Relaxed structures: amorphous Si50Bi39Hf11 oxide

A learned potential made each cell by melting and quenching, and DFT then relaxed it at 0 K.

A cell of the glass, with its volume free (Bi14Hf4O65Si18), relaxed in r2SCAN+rVV10:
101
Lattice="11.4716 0 0 0 11.4716 0 0 0 11.4716" pbc="T T T"
O 4.222 2.285 0.294
O 3.345 11.184 0.321
O 1.077 5.807 0.543
Bi 5.777 3.9 0.834
Bi 10.403 5.425 0.771
O 7.686 7.581 0.827
O 5.335 8.811 0.823
O 1.386 1.316 0.872
Bi 2.411 3.542 1.079
O 4.011 4.906 1.246
O 10.172 11.155 1.34
Bi 1.982 8.19 1.427
O 10.248 7.717 1.513
O 1.15 10.194 1.497
Bi 10.718 1.707 1.711
O 8.279 1.893 1.719
Si 8.673 7.736 2.096
Si 5.078 9.254 2.353
Bi 2.602 0.202 2.485
Hf 10.628 9.638 2.504
O 5.64 2.715 2.649
O 10.667 4.532 2.649
O 3.468 9.187 2.668
O 8.69 9.151 2.845
O 5.527 10.737 2.832
O 8.539 6.425 3.032
O 2.989 2.703 3.066
O 5.852 8.126 3.238
Si 8.056 2.091 3.305
O 0.808 8.335 3.291
O 0.747 1.071 3.406
Si 4.469 2.755 3.745
O 7.975 3.648 3.785
O 9.573 1.696 4.018
O 7.167 1.089 4.17
Hf 9.365 5.054 4.167
O 10.736 10.554 4.237
O 4.641 4.14 4.621
Si 0.409 0.107 4.682
O 4.545 1.488 4.801
Si 5.616 8.121 4.845
Hf 5.755 11.355 4.761
O 1.841 10.821 4.933
Bi 1.077 4.186 5.146
O 4.723 6.807 5.135
Bi 1.874 8.67 5.137
O 11.075 5.668 5.229
O 4.887 9.501 5.271
O 7.06 7.997 5.533
Si 9.903 1.859 5.617
Si 4.226 5.367 5.627
O 2.629 5.496 5.745
O 9.942 3.475 5.827
O 11.342 1.122 5.869
O 8.161 5.562 5.877
O 0.16 9.009 6.248
Bi 6.728 3.456 6.378
Si 7.918 7.059 6.51
O 6.87 11.04 6.452
O 9.402 7.682 6.618
O 8.78 1.349 6.663
O 5.1 4.9 6.945
O 9.41 10.305 7.014
Si 10.284 8.956 7.081
O 0.804 4.011 7.269
Si 8.227 11.386 7.264
Bi 10.324 4.906 7.548
O 7.209 6.977 7.945
O 5.976 2.169 7.998
O 4.273 7.08 8.212
O 7.335 4.285 8.333
O 1.863 8.257 8.416
Bi 2.362 2.859 8.545
O 10.681 8.654 8.647
Hf 5.786 5.915 8.811
O 7.873 11.467 8.843
O 9.914 3.36 8.926
Bi 5.761 10.276 8.942
Si 6.52 3.101 9.216
Si 3.302 7.937 9.167
O 0.681 1.951 9.396
Si 0.528 8.094 9.366
O 0.402 6.411 9.549
O 3.133 1.063 9.654
O 3.928 9.295 9.716
O 5.355 4.103 9.834
Si 10.782 2.599 10.03
O 2.193 4.34 10.096
O 6.994 9.258 10.328
O 2.859 6.9 10.398
O 5.589 0.314 10.488
O 7.313 2.497 10.482
Si 1.653 5.816 10.472
O 5.944 6.797 10.579
O 10.069 1.302 10.724
O 0.786 8.786 10.793
Bi 1.303 11.203 10.85
Si 4.134 0.866 10.924
Bi 8.056 0.555 11.082
O 11.136 3.55 11.314
Si 6.475 8.114 11.355

A cell of the glass, with its volume free (Bi14Hf4O65Si18), relaxed in r2SCAN+rVV10:
101
Lattice="11.3285 0 0 0 11.3285 0 0 0 11.3285" pbc="T T T"
Si 9.443 0.815 0.004
O 10.501 8.813 0.324
Bi 5.785 7.369 0.647
O 7.564 8.814 0.627
Bi 9.616 5.592 0.8
Si 4.216 1.225 1.225
O 5.766 1.046 1.44
O 0.691 2.322 1.447
O 9.508 0.448 1.571
Bi 1.099 8.548 1.663
Hf 9.106 9.696 1.702
O 3.713 2.694 1.803
O 3.332 0.069 1.991
O 8.584 4.019 2.055
O 0.056 6.699 2.107
O 4.209 5.297 2.174
O 4.278 7.861 2.15
Bi 7.661 1.733 2.373
O 6.978 6.427 2.565
O 11.041 9.816 2.627
O 6.026 3.527 2.82
Si 4.444 3.799 2.762
O 8.988 8.195 2.988
O 7.574 10.598 2.959
Si 3.812 6.627 3.091
Bi 1.465 2.593 3.344
O 2.2 6.537 3.299
O 2.276 9.406 3.406
Si 3.395 10.583 3.412
O 0.363 4.443 3.489
Si 0.651 6.036 3.51
Si 7.747 7.415 3.607
Hf 7.53 4.579 3.672
O 4.935 10.261 3.772
O 11.107 1.324 4
Si 6.525 10.086 4.093
O 3.682 3.694 4.184
O 6.769 8.476 4.349
O 8.354 2.838 4.386
O 2.711 0.216 4.568
O 4.474 6.57 4.57
Bi 0.459 10.676 4.613
O 8.337 6.279 4.651
O 11.293 6.811 4.733
O 6.362 4.434 5.415
Bi 10.167 2.733 5.545
O 6.795 10.794 5.507
Bi 4.052 4.99 5.919
O 1.859 5.065 6.041
Bi 9.843 7.144 6.219
O 9.49 0.827 6.433
O 1.028 0.914 6.451
O 6.381 1.997 6.564
Si 6.857 3.543 6.672
O 10.815 9.315 6.701
Bi 3.024 0.315 6.909
O 8.464 3.743 6.886
Hf 7.61 0.493 7.032
O 1.169 7.4 7.214
Si 1.223 5.775 7.325
Bi 5.775 8.461 7.31
O 10.924 5.432 7.38
O 2.023 9.838 7.48
Si 0.737 8.891 7.638
O 4.26 6.85 7.713
O 6.005 4.178 7.94
O 10.914 2.768 7.976
O 8.342 6.295 7.962
O 7.346 10.132 8.095
Bi 11.081 0.706 8.154
O 4.575 9.9 8.264
O 2.172 5.512 8.642
O 8.009 1.724 8.734
Bi 9.565 4.277 8.727
O 2.16 0.837 8.921
O 3.904 2.809 8.935
Si 3.541 6.312 9.083
O 0.258 8.905 9.225
Si 5.153 3.822 9.263
O 6.544 7.843 9.28
Si 7.972 6.994 9.352
O 8.949 8.342 9.565
O 4.521 5.203 9.831
Si 2.835 1.975 9.853
Bi 3.45 9.64 10.038
Si 7.101 1.754 10.074
Hf 7.129 9.864 10.135
O 6.317 0.365 10.159
O 3.309 7.498 10.152
Si 10.483 8.131 10.17
O 6.145 3.062 10.287
O 10.699 6.55 10.251
O 1.669 2.933 10.414
O 7.909 5.995 10.619
O 8.922 10.796 10.637
O 10.812 1.412 10.686
O 3.638 1.18 11.024
O 5.268 9.37 11.049
O 10.642 3.979 11.098
O 8.229 1.94 11.286
Si 0.319 2.745 11.302

A cell of the glass, with its volume free (Bi14Hf4O65Si18), relaxed in r2SCAN+rVV10:
101
Lattice="11.2957 0 0 0 11.2957 0 0 0 11.2957" pbc="T T T"
Bi 8.235 8.382 0.006
Bi 0.179 10.576 0.045
O 6.965 10.57 -0.001
O 4.686 3.138 0.084
Bi 8.281 1.351 0.371
O 10.413 8.317 0.377
O 8.168 3.55 1.019
Bi 11.206 4.283 1.024
Si 7.739 5.1 1.133
O 6.066 5.154 1.159
O 9.509 10.753 1.239
O 4.603 10.102 1.269
O 0.918 0.781 1.445
Si 4.961 3.972 1.417
O 1.189 9.394 1.651
O 3.752 4.893 2.03
Bi 4.589 7.037 2.047
Hf 2.722 10.776 1.972
O 8.141 8.699 2.184
O 0.918 5.755 2.292
O 3.529 1.218 2.428
O 8.311 5.788 2.467
O 5.491 2.968 2.57
Si 8.912 10.085 2.619
Bi 0.043 7.829 2.697
Si 0.382 1.507 2.805
O 0.934 3.057 2.789
O 10.058 1.671 2.916
O 7.828 11.152 3.243
Si 4.496 1.977 3.447
O 3.131 6.976 3.615
O 5.963 6.975 3.605
O 3.373 9.614 3.572
Bi 2.198 4.733 3.713
O 10.063 9.704 3.717
O 1.104 0.392 3.815
Bi 8.138 2.118 3.829
Bi 5.889 10.214 3.891
O 5.534 0.979 4.175
Hf 7.744 6.425 4.258
O 3.621 2.889 4.472
O 1.2 8.376 4.521
Si 2.825 8.354 4.476
O 9.904 6.396 4.56
O 7.738 4.392 4.739
O 7.908 8.314 5.186
Si 1.12 0.393 5.478
O 0.21 1.704 5.714
O 8.863 1.763 5.811
O 10.327 3.959 5.776
Si 10.506 5.57 5.831
O 0.849 5.839 5.832
Bi 10.225 8.899 5.803
O 2.646 0.585 5.921
O 3.63 8.35 5.897
O 6.501 10.517 5.878
O 5.882 3.009 6.059
Si 6.888 4.27 6.137
O 6.406 5.833 6.204
O 0.456 10.434 6.254
Si 10.259 2.454 6.362
O 3.468 5.687 6.51
Si 7.372 9.268 6.458
Bi 3.538 2.39 6.603
O 1.833 3.642 6.743
Si 1.971 5.242 6.926
Hf 4.925 7.047 7.045
O 9.763 6.188 7.105
O 8.756 9.841 7.091
O 7.785 3.81 7.439
O 6.406 8.372 7.358
Bi 6.994 1.713 7.641
Bi 1.885 8.906 7.824
O 10.324 2.247 7.974
O 1.531 5.888 8.341
O 3.776 8.099 8.612
O 2.383 10.777 8.556
Bi 8.501 5.704 8.8
O 5.479 6.373 8.927
O 5.524 2.463 8.952
O 3.504 4.149 9.213
Si 9.733 2.62 9.441
O 9.698 7.454 9.425
O 8.197 1.973 9.518
O 3.174 1.647 9.738
O 9.814 4.216 9.666
O 0.838 8.589 9.731
Si 3.178 0.038 9.831
Si 4.251 2.869 9.825
Si 4.609 7.377 9.839
O 4.72 10.823 9.933
Hf 2.196 5.335 10.151
Si 11.032 7.551 10.324
O 5.507 8.43 10.741
O 10.292 1.815 10.773
O 0.403 6.182 10.855
O 3.584 6.633 10.86
O 8.137 6.122 11.226
Si 5.445 10.062 11.172
O 2.458 10.829 11.187
O 1.621 3.846 11.274

A cell of the glass, with its volume free (Bi14Hf4O65Si18), relaxed in r2SCAN+rVV10:
101
Lattice="11.3853 0 0 0 11.3853 0 0 0 11.3853" pbc="T T T"
O 1.949 4.719 0.036
O 4.628 9.448 0.042
O 4.208 3.183 0.221
O 10.511 0.324 0.303
O 8.37 9.914 0.331
O 7.347 5.802 0.396
O 4.518 5.608 0.596
O 1.621 10.635 0.715
Bi 10.941 2.319 0.801
Si 3.394 4.45 0.826
O 6.926 3.325 1.292
O 1.428 6.857 1.398
O 8.678 7.657 1.607
Si 4.489 9.343 1.642
Si 9.172 9.273 1.609
Si 8.076 6.122 1.832
O 10.792 9.29 1.755
O 9.157 1.99 1.927
O 5.635 8.327 2.194
O 3.039 8.901 2.185
O 4.89 10.825 2.188
O 9.273 5.183 2.334
Si 7.694 2.507 2.437
O 3.041 4.421 2.435
Hf 1.136 10.1 2.563
O 6.807 1.149 2.694
O 0.622 0.675 2.837
O 6.879 6.209 2.956
Hf 2.377 7.083 3.066
O 8.654 9.775 3.054
Si 5.636 0.284 3.336
O 1.024 3.162 3.446
Si 5.719 7.231 3.411
Si 2.193 4.24 3.829
O 4.248 6.708 3.75
O 7.919 3.139 3.921
O 1.097 8.372 3.864
O 4.458 1.143 4.058
Si 0.709 1.698 4.083
O 1.461 5.651 4.107
O 2.564 10.579 4.088
Bi 9.673 4.271 4.255
Bi 9.935 8.223 4.295
O 6.334 10.711 4.466
Bi 9.222 0.231 4.6
O 10.94 10.201 4.586
O 6.22 8.033 4.744
O 10.683 1.818 4.839
Si 3.252 0.422 4.893
O 1.914 1.361 5.139
O 3.023 3.802 5.137
O 8.589 5.781 5.277
Si 6.819 9.409 5.307
O 8.432 9.286 5.545
Bi 1.271 9.576 5.93
O 11.04 7.996 6.242
O 3.779 11.343 6.336
O 9.189 0.248 6.778
O 6.318 9.658 6.845
Si 8.256 5.446 6.853
Bi 3.013 4.763 7.028
O 0.823 5.558 6.964
O 6.875 4.552 7.095
O 9.431 4.427 7.318
Si 0.289 6.997 7.375
O 0.402 10.954 7.426
O 7.903 6.892 7.503
Bi 5.768 0.444 7.561
O 4.659 3.282 7.639
Si 10.463 0.491 7.734
Bi 5.589 7.128 7.736
O 11.091 1.981 7.79
O 1.487 8.009 7.895
Bi 2.203 1.356 7.963
Bi 8.275 9.225 8.148
O 1.905 3.491 8.244
Si 5.929 4.014 8.325
O 10.574 6.82 8.539
O 3.947 8.094 8.636
Bi 10.945 3.904 8.729
O 4.22 0.5 8.943
O 7.273 11.084 9.026
O 6.503 8.443 9.105
O 5.518 5.401 9.18
Si 2.493 8.265 9.202
O 10.041 11.294 9.229
O 6.575 3.179 9.572
O 2.251 9.792 9.714
O 1.53 0.916 9.974
Si 10.36 7.383 10.058
O 2.093 7.069 10.221
O 8.789 7.639 10.156
O 11.13 8.779 10.228
O 9.846 2.685 10.396
Hf 0.389 10.64 10.481
Bi 8.496 0.714 10.644
O 11.081 6.186 10.943
Bi 3.502 11.368 10.908
Hf 5.962 4.291 11.241
Bi 6.9 8.106 11.166
Si 1.292 6.223 11.336

A cell of the glass, with its volume free (Bi14Hf4O65Si18), relaxed in r2SCAN+rVV10:
101
Lattice="11.2817 0 0 0 11.2817 0 0 0 11.2817" pbc="T T T"
O 5.317 0.315 0.285
O 8.139 0.35 0.255
Si 3.651 0.604 0.373
O 6.055 3.061 0.649
Si 5.893 10.11 0.696
Bi 3.771 4.039 0.802
O 8.451 3.04 0.989
O 4.81 8.987 1.118
O 1.189 9.15 1.089
O 1.674 4.373 1.376
Bi 10.805 3.384 1.453
Hf 7.154 1.5 1.561
O 3.377 6.836 1.603
O 8.617 6.146 1.815
O 9.907 9.561 1.809
O 3.346 0.285 1.925
O 5.878 6.711 2.084
O 6.649 10.61 2.079
Si 4.577 7.736 2.176
Si 0.21 9.683 2.236
Bi 1.286 6.316 2.321
O 0.4 11.251 2.484
Si 7.409 6.781 2.672
O 3.996 3.458 2.815
O 8.727 0.92 2.949
O 7.643 8.331 2.958
O 10.942 5.018 3.095
Hf 8.39 10.082 3.225
O 6.046 1.801 3.267
Bi 1.934 1.038 3.372
O 4.411 8.48 3.637
O 0.524 8.763 3.609
Si 5.066 2.929 3.901
O 8.801 3.365 3.894
Si 9.343 1.876 4.142
O 7.495 5.981 4.102
Bi 5.112 10.689 4.101
O 11.001 1.905 4.267
Hf 9.501 5.211 4.395
O 2.155 6.331 4.447
O 2.66 10.646 4.482
O 9.713 9.751 4.708
O 5.699 4.078 4.829
O 10.102 7.097 4.823
O 7.151 10.513 4.814
Si 10.754 8.529 4.89
O 4.145 2.015 4.977
Bi 2.753 8.775 5.409
O 2.201 3.834 5.466
O 9.003 1.306 5.635
Si 2.287 5.458 5.791
Hf 6.378 5.658 5.846
O 10.47 4.401 6.044
Si 3.121 2.645 6.085
O 6.136 7.578 6.208
O 0.324 8.738 6.285
O 4.631 9.72 6.254
O 3.887 5.589 6.382
O 2.128 1.461 6.523
Bi 11.14 2.01 6.487
O 8.22 5.362 6.478
Bi 8.485 10.738 6.68
O 1.418 5.895 7.057
O 10.816 11.037 7.112
Si 5.478 8.669 7.197
Si 9.47 4.735 7.305
O 3.938 3.185 7.397
O 2.139 10.011 7.461
Si 0.5 9.814 7.576
O 9.065 3.241 7.795
Si 4.215 4.755 7.794
O 5.816 5.154 7.917
O 7.68 0.935 8.013
O 6.593 9.592 8.01
O 4.614 7.951 8.37
Bi 3.046 0.395 8.482
O 10.052 5.657 8.489
O 0.561 3.197 8.741
Si 8.467 2.087 8.759
O 1.072 0.702 9.066
O 0.264 9.184 9.056
O 3.554 5.171 9.187
Bi 0.851 5.331 9.155
O 7.456 7.465 9.257
O 8.858 9.765 9.337
O 9.89 1.467 9.405
Si 7.415 9.082 9.353
Si 0.227 1.937 9.685
Bi 5.579 6.505 9.749
O 7.516 2.797 9.817
Bi 1.81 8.516 10.474
O 3.053 10.83 10.552
O 6.645 9.411 10.746
O 7.377 5.213 10.78
O 0.464 6.953 10.902
Bi 9.91 10.847 10.883
Bi 9.329 6.428 10.993
O 10.404 4.622 11.06
O 3.34 2.12 11.196
Si 7.387 3.657 11.179
O 0.308 1.905 11.272

A cell of the glass, with its volume free (Bi14Hf4O65Si18), relaxed in r2SCAN+rVV10:
101
Lattice="11.5011 0 0 0 11.5011 0 0 0 11.5011" pbc="T T T"
O 9.105 3.889 0.117
O 2.877 0.752 0.156
Bi 0.632 7.971 0.168
O 5.968 4.928 0.398
O 8.344 8.251 0.597
O 9.399 1.295 0.823
Bi 7.891 5.625 0.831
O 6.002 10.36 1.116
O 10.924 6.431 1.194
Si 9.346 2.867 1.34
O 10.525 9.682 1.324
Bi 11.226 0.26 1.501
O 2.108 3.179 1.616
Si 9.129 8.964 1.825
Bi 4.848 0.246 2.179
O 10.617 2.9 2.349
O 8.006 3.301 2.265
O 8.365 10.059 2.75
O 3.265 10.435 2.659
Si 10.684 6.702 2.781
O 2.344 5.491 2.921
O 9.486 7.774 2.888
Si 2.33 3.868 3.037
O 7.856 1.005 3.255
O 10.383 0.165 3.526
O 3.788 3.326 3.502
O 0.514 7.294 3.513
Si 7.726 2.544 3.686
O 10.263 5.423 3.691
O 2.961 7.984 3.669
Si 8.794 11.275 3.712
Si 1.984 6.713 3.938
O 5.778 11.069 3.92
Si 2.888 9.583 3.97
O 6.228 2.767 4.23
O 1.227 3.412 4.15
Hf 10.681 3.626 4.227
O 1.433 10.035 4.504
Si 4.831 3.466 4.7
O 8.835 2.96 4.772
O 5.157 5.024 5.012
O 6.433 8.706 5.041
O 3.964 9.756 5.247
Si 5.593 10.101 5.158
O 8.65 11.087 5.31
O 2.044 6.198 5.467
O 9.029 8.348 5.574
Bi 0.203 11.209 5.715
O 7.341 6.332 5.843
O 4.331 2.682 6.026
Si 7.512 7.926 5.994
O 1.671 1.115 6.266
O 11.08 3.537 6.261
Si 6.004 5.52 6.319
O 6.047 10.868 6.527
Bi 1.73 3.264 6.745
Bi 10.682 7.956 6.814
Bi 6.245 2.104 7.094
O 5.11 6.586 7.14
Hf 8.081 10.502 7.076
O 6.517 4.29 7.221
Bi 3.104 7.202 7.176
O 1.068 9.928 7.357
O 7.359 8.612 7.482
Bi 3.296 11.092 7.46
Bi 9.855 4.577 7.835
O 9.97 9.807 7.819
O 8.049 0.648 8.089
O 9.59 6.855 8.189
O 0.342 5.123 8.291
O 2.861 5.444 8.366
O 3.921 9.163 8.426
O 4.631 1.185 8.473
O 1.358 2.429 8.783
O 10.81 0.519 9.238
O 10.179 2.915 9.174
Hf 0.136 10.235 9.157
O 6.505 2.658 9.331
Si 1.529 5.58 9.338
O 2.115 11.233 9.28
Si 11.483 2.003 9.513
O 1.362 7.144 9.75
Bi 8.508 8.217 9.817
Si 5.174 1.857 9.872
Bi 5.567 5.402 9.909
Si 4.477 8.857 9.93
Bi 8.444 1.451 10.06
O 5.942 9.586 10.063
O 7.679 6.206 10.225
O 10.741 8.684 10.16
O 4.593 7.305 10.264
O 4.142 2.901 10.507
O 1.713 4.623 10.614
O 8.028 10.859 10.719
O 5.758 0.701 10.865
Si 2.466 10.935 10.864
O 3.498 9.685 10.976
O 0.384 1.982 11.085
Si 6.471 10.709 11.124
Hf 2.242 2.809 11.229
O 0.956 10.371 11.182
